Relaxed structures from a DFT study of F on O's site in a stack of amorphous HfO2 between Ti3AlC(001) electrodes

They can include metastable forms and reference structures, such as a clean host or a free molecule. Learned potentials proposed many of the starting structures, and made any amorphous part.

A periodic cell (Al24C16FHf63O125Ti56, net moment 1.9 μB), relaxed in r2SCAN:
285
Lattice="11.7866 0 0 0 11.7866 0 0.6227 -0.4848 26.7096" pbc="T T T"
Al 10.216 2.424 0.049
Al 1.472 5.072 0.006
Ti 1.828 8.095 0.014
Al 7.437 11.071 0.025
Al 4.375 2.097 0.075
Al 1.64 10.836 0.077
Al 7.402 5.138 0.247
Al 4.545 7.976 0.197
Ti 0.057 6.659 1.823
Ti 8.954 9.585 1.765
Ti 8.93 0.807 1.935
Ti 0.053 3.699 1.94
Ti 2.986 3.662 1.875
Ti 5.942 0.71 1.958
C 1.536 2.19 2
C 4.48 5.127 2.042
C 10.366 5.183 1.966
Ti 2.964 6.544 2.036
Ti 8.97 6.7 1.958
C 7.464 8.108 1.963
Ti 0.097 9.595 1.998
Ti 5.996 9.578 2.01
C 4.475 11.008 1.999
C 10.383 11.063 1.998
Ti 2.985 0.674 2.076
C 7.405 2.214 2.061
Ti 5.916 3.634 2.145
Ti 8.877 3.716 2.134
C 1.544 8.083 2.085
Ti 0.07 0.729 2.213
Ti 5.982 6.611 2.212
Ti 3.062 9.499 2.211
Ti 7.537 8.278 4.043
Ti 7.402 2.083 4.139
Al 4.472 2.184 4.111
Al 10.352 2.244 4.107
Ti 1.581 2.347 4.069
Al 1.514 5.14 4.103
Ti 4.333 5.055 4.12
Al 7.46 5.136 4.101
Ti 10.518 5.243 4.071
Ti 1.438 7.947 4.13
Al 4.495 8.083 4.104
Al 10.393 8.134 4.051
Al 1.526 11.038 4.117
Ti 10.227 11.021 4.087
Ti 4.617 11.097 4.109
Al 7.432 11.078 4.092
Ti 5.958 6.635 5.965
Ti 8.914 6.677 6.025
Ti 3.041 9.556 6.036
Ti 3.003 0.751 6.128
Ti 11.781 0.82 6.084
C 1.525 2.23 6.093
C 10.375 5.198 6.144
C 7.409 8.127 6.101
Ti 11.814 9.588 6.118
C 7.412 2.227 6.222
Ti 5.945 3.673 6.158
Ti 8.948 3.661 6.156
C 4.488 5.156 6.207
Ti 2.979 6.586 6.204
C 1.538 8.125 6.199
Ti 5.976 9.629 6.241
C 4.461 11.05 6.212
C 10.357 11.096 6.155
Ti 5.929 0.751 6.323
Ti 3.066 3.632 6.329
Ti 11.878 3.747 6.307
Ti 8.839 9.65 6.285
Ti 8.856 0.746 6.37
Ti 11.867 6.645 6.383
Al 7.427 5.252 7.945
Al 1.483 11.124 7.947
Al 4.541 7.99 7.976
Al 10.274 8.114 8.023
Ti 1.535 2.15 8.139
Al 1.685 5.166 8.119
Al 4.433 2.071 8.198
Al 10.407 2.263 8.215
Ti 10.133 5.266 8.21
Ti 7.391 7.95 8.179
Ti 1.746 8.509 8.216
Al 7.302 11.149 8.25
Ti 7.407 2.467 8.308
Ti 4.816 5.13 8.306
Ti 10.399 10.946 8.252
Ti 4.224 10.981 8.336
O 4.098 1.19 9.913
O 1.61 5.387 9.94
Hf 11.882 6.944 9.937
O 1.552 2.612 9.983
O 6.628 11.281 9.954
O 10.683 2.562 10.063
O 10.587 5.333 10.139
Hf 3.336 6.717 10.21
O 7.312 8.226 10.178
O 4.096 10.159 10.195
O 10.24 10.777 10.221
O 7.283 2.491 10.319
O 4.687 5.064 10.557
O 1.778 8.162 10.574
O 1.353 -0.014 10.709
Hf 6.554 6.244 10.71
Hf 9.267 9.017 10.707
Hf 11.168 0.688 10.897
Hf 12.028 3.987 10.887
Hf 5.904 1.126 11.038
Hf 5.869 9.634 11.06
O 4.99 7.599 11.198
Hf 2.342 10.081 11.197
Hf 2.636 1.685 11.393
O 10.852 7.971 11.382
O 8.137 5.153 11.456
O 9.414 1.268 11.792
Hf 8.57 3.088 11.862
O 0.32 5.927 11.997
O 8.114 10.184 11.975
O 4.446 2.552 12.071
O 2.032 3.731 12.185
O 5.367 11.306 12.215
Hf 9.958 6.095 12.334
O 8.581 7.644 12.306
O 0.69 1.77 12.356
O 10.476 3.98 12.449
Hf 3.955 4.494 12.504
O 3.005 6.476 12.573
O 2.798 -0.019 12.716
O 7.131 1.275 12.703
O 3.612 9.268 12.716
O 1.041 9.666 12.829
O 10.946 11.49 12.769
O 6.174 8.839 12.919
Hf 1.02 7.627 12.965
O 5.574 5.688 13.072
Hf 8.905 -0.15 13.158
Hf 4.63 7.651 13.469
O 7.664 3.535 13.575
Hf 0.891 -0.064 13.702
O 11.062 7.138 13.944
Hf 7.909 8.692 13.874
Hf 4.342 10.934 13.933
Hf 1.018 3.185 13.99
O 9.674 9.776 14.134
O 8.939 5.85 14.248
O 3.001 4.152 14.461
Hf 6.943 5.138 14.543
O 7.271 10.679 14.497
O 11.526 1.767 14.646
Hf 6.749 1.893 14.631
O 8.782 1.242 14.704
O 2.198 1.731 14.69
O 4.832 0.967 14.771
O 1.868 7.652 14.8
O 5.494 3.501 14.937
O 6.685 7.317 14.878
O 4.645 9.174 15.073
O 0.614 4.956 15.151
O 2.685 10.773 15.286
Hf 10.555 5.884 15.507
O 4.152 6.783 15.471
O 12.029 10.948 15.453
Hf 3.788 2.571 15.735
O 9.759 3.882 15.862
Hf 2.484 5.671 15.863
Hf 10.598 9.618 15.857
Hf 10.158 1.835 16.047
Hf 2.908 8.799 16.096
O 8.63 8.851 16.331
O 6.769 0.819 16.478
O 6.813 5.307 16.547
Hf 7.615 10.77 16.462
O 9.603 11.371 16.511
O 11.161 7.729 16.63
Hf 5.834 7.474 16.777
Hf 1.685 -0.155 16.98
F 11.807 3.164 16.973
O 3.38 4.299 17.006
O 9.368 6.089 17.133
O 2.316 1.819 17.345
O 6.249 9.57 17.274
Hf 8.417 4.271 17.352
O 2.042 7.002 17.403
O 1.524 9.639 17.408
O 11.552 0.739 17.468
O 4.886 2.315 17.609
O 8.935 2.123 17.764
O 4.093 8.55 17.831
O 3.705 11.415 17.758
O 4.836 6.236 18.018
Hf 9.18 7.866 18.14
O 10.502 9.618 18.148
Hf 6.937 1.493 18.343
O 7.204 7.286 18.314
Hf 0.524 8.195 18.425
O 7.992 -0.325 18.49
Hf 4.919 4.283 18.494
Hf 10.013 -0.222 18.616
Hf 0.59 2.321 18.701
O 6.918 3.526 18.657
Hf 4.998 10.227 18.761
Hf 3.573 1.329 19.03
O 1.675 0.181 19.174
O 8.97 4.776 19.265
Hf 3.385 7.038 19.293
O 11.82 4.125 19.4
O 10.76 7.144 19.434
O 5.507 0.417 19.475
O 10.802 1.47 19.75
O 2.148 2.645 19.925
O 3.529 5.111 19.865
O 1.545 7.347 19.934
O 8.562 8.495 19.995
O 4.833 2.888 20.134
O 0.495 9.591 20.085
O 6.089 5.275 20.184
O 6.271 9.5 20.219
Hf 10.622 5.237 20.333
Hf 6.793 7.299 20.325
O 3.619 9.871 20.293
O 7.703 1.856 20.624
Hf 7.65 4.005 20.635
O 4.745 7.543 20.717
O 9.436 11.298 20.68
Hf 1.883 10.877 20.974
O 3.491 0.781 21.121
Hf 9.641 1.448 21.313
O 8.153 6.035 21.401
Hf 8.082 9.917 21.403
O 9.645 3.593 21.487
Hf 11.63 8.258 21.522
Hf 5.386 1.424 21.586
Hf 4.573 4.726 21.617
O 0.849 0.683 21.77
Hf 1.942 2.385 21.919
O 11.306 6.161 21.981
Hf 4.865 9.386 21.958
O 6.221 11.245 22.076
O 6.32 3.382 22.229
O 6.921 8.31 22.282
O 9.834 8.802 22.306
O 3.738 3.08 22.506
O 0.62 3.763 22.611
O 1.391 7.645 22.578
O 0.659 10.05 22.62
O 3.105 5.597 22.678
O 3.212 10.477 22.767
O 5.75 5.958 22.881
O 10.543 1.594 23.079
Hf 7.609 6.539 23.31
O 8.383 10.64 23.315
Hf 1.147 5.751 23.427
O 4.058 8.203 23.379
O 5.122 1.251 23.644
Hf 10.443 3.727 23.573
O 8.465 4.598 23.687
Hf 12.109 0.185 23.761
O 2.19 1.461 23.835
Hf 2.067 8.953 23.952
Hf 6.899 -0.131 24.199
Hf 6.87 3.515 24.294
Hf 4.204 6.41 24.325
Hf 9.709 9.239 24.329
Hf 3.672 -0.077 24.58
O 7.704 1.731 24.584
O 11.322 5.232 24.604
O 5.316 10.472 24.575
Hf 3.533 2.937 24.707
O 4.986 4.377 24.658
O 8.471 7.647 24.701
O 11.438 8.236 24.748
O 10.72 10.906 24.692
O 2.226 7.02 24.823
O 2.212 4.453 24.88
O 1.752 10.847 24.916
O 10.296 3.026 25.384
O 11.983 1.021 25.662
Al 11.259 7.77 26.531
Ti 10.907 4.657 26.552
Ti 7.889 7.462 26.593
Ti 5.156 10.261 26.615
Ti 1.833 1.494 26.678
Ti 7.979 1.819 26.681
Ti 5.385 4.699 26.685
Ti 11.142 10.988 26.658

A periodic cell (Al24C16FHf63O125Ti56), relaxed in HSE06:
285
Lattice="11.7866 0 0 0 11.7866 0 0.6227 -0.4848 26.7096" pbc="T T T"
Ti 1.174 1.996 0.014
Ti 7.364 2.3 0.023
Al 1.461 5.084 0.036
Ti 4.78 5.212 -0.003
Ti 1.831 8.14 0.034
Al 7.437 11.07 0.05
Al 4.398 2.147 0.104
Al 10.207 2.436 0.083
Al 1.64 10.841 0.099
Al 4.528 7.978 0.233
Al 7.408 5.126 0.273
Ti 0.048 6.657 1.826
Ti 8.945 9.581 1.768
Ti 5.925 0.705 1.935
Ti 2.966 3.668 1.869
Ti 8.928 0.807 1.958
C 1.524 2.188 2.031
Ti 11.831 3.691 1.962
C 10.356 5.179 1.973
Ti 8.979 6.706 1.964
C 7.462 8.098 1.973
Ti 0.092 9.58 2.002
Ti 5.987 9.569 2.017
C 4.464 10.998 2.01
C 10.376 11.052 2.008
Ti 2.983 0.681 2.082
C 7.4 2.206 2.084
Ti 8.876 3.708 2.148
C 4.479 5.119 2.051
Ti 2.961 6.542 2.057
C 1.537 8.069 2.096
Ti 5.916 3.629 2.164
Ti 5.983 6.606 2.233
Ti 3.045 9.499 2.243
Ti 0.068 0.713 2.253
Ti 7.544 8.273 4.04
Ti 7.362 2.051 4.135
Al 4.468 2.167 4.111
Al 10.344 2.237 4.101
Ti 1.608 2.339 4.09
Ti 4.315 5.023 4.114
Al 1.505 5.117 4.102
Al 7.464 5.121 4.097
Ti 10.526 5.256 4.065
Ti 1.417 7.916 4.129
Al 4.497 8.063 4.098
Al 10.391 8.119 4.051
Al 1.519 11.026 4.111
Ti 10.222 10.982 4.084
Ti 4.629 11.112 4.098
Al 7.428 11.061 4.084
Ti 5.962 6.604 5.937
Ti 11.779 0.803 6.024
Ti 8.921 6.66 6.019
Ti 3.039 9.53 5.992
Ti 2.999 0.728 6.134
C 1.52 2.203 6.113
Ti 5.934 3.64 6.138
Ti 8.941 3.638 6.119
C 10.374 5.181 6.117
C 7.411 8.108 6.085
Ti 11.815 9.569 6.109
C 10.359 11.079 6.136
C 7.402 2.199 6.195
C 4.479 5.125 6.183
Ti 2.969 6.55 6.184
C 1.54 8.103 6.184
Ti 5.983 9.613 6.213
C 4.459 11.021 6.172
Ti 5.913 0.731 6.339
Ti 8.853 0.728 6.334
Ti 11.868 3.717 6.304
Ti 8.85 9.632 6.286
Ti 3.065 3.589 6.355
Ti 11.868 6.623 6.389
Al 7.44 5.216 7.895
Al 4.561 7.944 7.924
Al 1.476 11.09 7.926
Al 10.275 8.108 8.008
Al 1.675 5.123 8.082
Ti 7.395 7.913 8.144
Al 4.399 2.016 8.209
Ti 1.479 2.082 8.156
Al 10.366 2.248 8.183
Ti 10.16 5.228 8.167
Ti 1.79 8.489 8.18
Ti 10.397 10.98 8.237
Al 7.322 11.112 8.22
Ti 7.397 2.432 8.256
Ti 4.836 5.074 8.262
Ti 4.19 10.889 8.261
O 1.62 5.329 9.902
Hf 11.907 6.939 9.889
O 4.077 1.191 9.954
O 10.501 2.652 10.043
O 6.732 11.219 9.951
O 1.232 2.258 10.1
O 10.626 5.348 10.071
Hf 3.369 6.628 10.134
O 4.196 10.126 10.112
O 7.392 8.108 10.188
O 10.188 10.809 10.203
O 7.303 2.421 10.251
O 4.698 4.98 10.545
O 1.836 8.088 10.563
Hf 6.547 6.178 10.686
Hf 9.32 8.982 10.697
Hf 11.235 0.707 10.814
Hf 12.019 3.985 10.827
O 1.338 -0.164 10.965
Hf 5.937 1.036 10.989
Hf 5.936 9.549 11.001
O 4.994 7.532 11.134
Hf 2.477 9.987 11.125
O 8.233 5.24 11.405
O 10.889 7.938 11.352
Hf 2.66 1.605 11.454
Hf 8.701 3.158 11.612
O 9.533 1.342 11.808
O 0.365 5.9 11.961
O 8.093 10.087 11.996
O 4.485 2.482 12.11
O 2.073 3.631 12.123
O 5.396 11.188 12.14
O 10.534 3.99 12.333
Hf 10.036 6.084 12.373
Hf 4.011 4.402 12.486
O 3.047 6.374 12.54
O 8.705 7.647 12.457
O 2.973 -0.042 12.731
O 7.138 1.089 12.652
O 0.805 1.614 12.659
O 3.651 9.196 12.698
O 10.979 11.404 12.653
O 1.117 9.545 12.779
Hf 1.163 7.53 12.909
O 6.161 8.726 12.869
Hf 8.961 -0.151 12.983
O 5.66 5.621 13.03
O 7.614 3.482 13.289
Hf 4.626 7.553 13.44
Hf 1.015 11.449 13.504
O 11.184 7.153 13.931
Hf 7.868 8.754 13.864
Hf 4.57 10.85 13.947
Hf 1.089 3.079 14.095
O 9.188 5.587 14.336
O 9.53 9.963 14.252
Hf 6.83 1.881 14.506
O 3.036 4.04 14.473
Hf 7.071 5.045 14.513
O 8.747 1.003 14.606
O 6.844 10.609 14.556
O 4.889 0.978 14.747
O 2.036 7.597 14.741
O 11.246 2.453 14.906
O 5.59 3.489 14.925
O 6.862 7.247 14.866
O 2.11 1.609 15.056
O 4.65 9.015 15.094
O 2.729 10.735 15.196
O 0.711 4.993 15.276
O 12 11.147 15.34
O 4.312 6.603 15.383
Hf 10.758 6.07 15.561
Hf 3.907 2.565 15.775
O 8.169 3.226 15.795
Hf 2.594 5.682 15.877
Hf 10.599 9.82 15.925
Hf 9.824 1.854 16.056
Hf 2.861 8.868 16.094
O 8.633 8.979 16.372
Hf 7.565 10.817 16.418
O 6.856 0.939 16.483
O 6.76 5.349 16.545
O 9.574 -0.278 16.557
O 11.19 7.892 16.578
Hf 5.834 7.489 16.685
Hf 1.718 0.069 16.801
F 10.367 3.998 16.761
O 3.484 4.315 17.002
O 9.331 6.246 17.037
O 6.193 9.628 17.235
O 2.044 7.088 17.34
O 1.42 9.812 17.279
O 11.548 1.003 17.405
Hf 8.37 4.481 17.389
O 2.274 2.02 17.484
O 4.924 2.356 17.643
O 3.684 -0.229 17.697
O 4.022 8.647 17.826
O 9.015 1.908 18.028
O 4.821 6.317 17.99
Hf 9.151 7.98 18.14
O 10.481 9.753 18.136
O 7.189 7.358 18.289
Hf 6.935 1.493 18.399
Hf 0.518 8.369 18.419
Hf 4.966 4.353 18.497
O 7.886 11.415 18.487
Hf 9.923 -0.013 18.629
O 6.989 3.567 18.658
Hf 4.976 10.3 18.733
Hf 0.612 2.345 18.782
Hf 3.547 1.408 19.086
O 11.808 4.208 19.122
O 1.68 0.279 19.19
O 8.96 4.953 19.303
Hf 3.379 7.101 19.262
O 10.779 7.216 19.341
O 5.471 0.471 19.501
O 3.539 5.172 19.837
O 10.893 1.484 19.866
O 1.542 7.457 19.888
O 8.549 8.525 20.016
O 2.089 2.712 20.055
O 4.819 2.951 20.14
O 0.492 9.679 20.091
O 6.087 5.321 20.166
Hf 10.697 5.305 20.234
O 6.25 9.559 20.199
Hf 6.777 7.357 20.315
O 3.616 9.966 20.279
O 7.668 1.927 20.696
Hf 7.664 4.087 20.684
O 4.729 7.612 20.678
O 9.349 11.406 20.665
Hf 1.893 10.96 20.985
O 3.489 0.849 21.157
Hf 9.629 1.524 21.352
O 9.682 3.665 21.442
Hf 8.069 9.966 21.41
O 8.081 6.085 21.452
Hf 11.657 8.331 21.535
Hf 5.381 1.491 21.628
Hf 4.543 4.768 21.616
O 0.882 0.719 21.865
O 11.345 6.214 21.891
Hf 4.864 9.44 21.933
Hf 1.943 2.431 22.036
O 6.202 11.283 22.104
O 6.302 3.461 22.238
O 6.895 8.361 22.271
O 9.854 8.871 22.302
O 3.758 3.117 22.55
O 0.594 3.817 22.643
O 1.383 7.687 22.613
O 0.692 10.076 22.621
O 3.073 5.624 22.683
O 3.247 10.533 22.774
O 5.684 6.018 22.862
O 10.518 1.639 23.101
Hf 7.532 6.565 23.346
O 8.371 10.667 23.321
O 4.067 8.243 23.363
Hf 1.134 5.807 23.464
Hf 10.421 3.78 23.594
O 5.178 1.318 23.69
O 8.415 4.596 23.687
Hf 12.111 0.189 23.816
O 2.2 1.515 23.937
Hf 2.144 9.005 23.941
Hf 6.907 -0.107 24.233
Hf 6.835 3.488 24.325
Hf 4.19 6.44 24.343
Hf 9.685 9.239 24.342
Hf 3.678 -0.027 24.65
O 7.73 1.742 24.65
O 11.285 5.281 24.604
O 5.321 10.534 24.648
O 4.985 4.433 24.681
O 8.401 7.688 24.722
O 10.732 10.884 24.722
Hf 3.53 3.003 24.798
O 2.227 7.083 24.841
O 11.335 8.18 24.776
O 2.213 4.532 24.902
O 1.768 10.874 24.894
O 10.356 3.064 25.398
O 11.964 1.002 25.709
Al 11.216 7.734 26.549
Ti 10.915 4.658 26.576
Ti 7.868 7.452 26.618
Ti 5.12 10.231 26.647
Ti 11.115 10.988 26.69
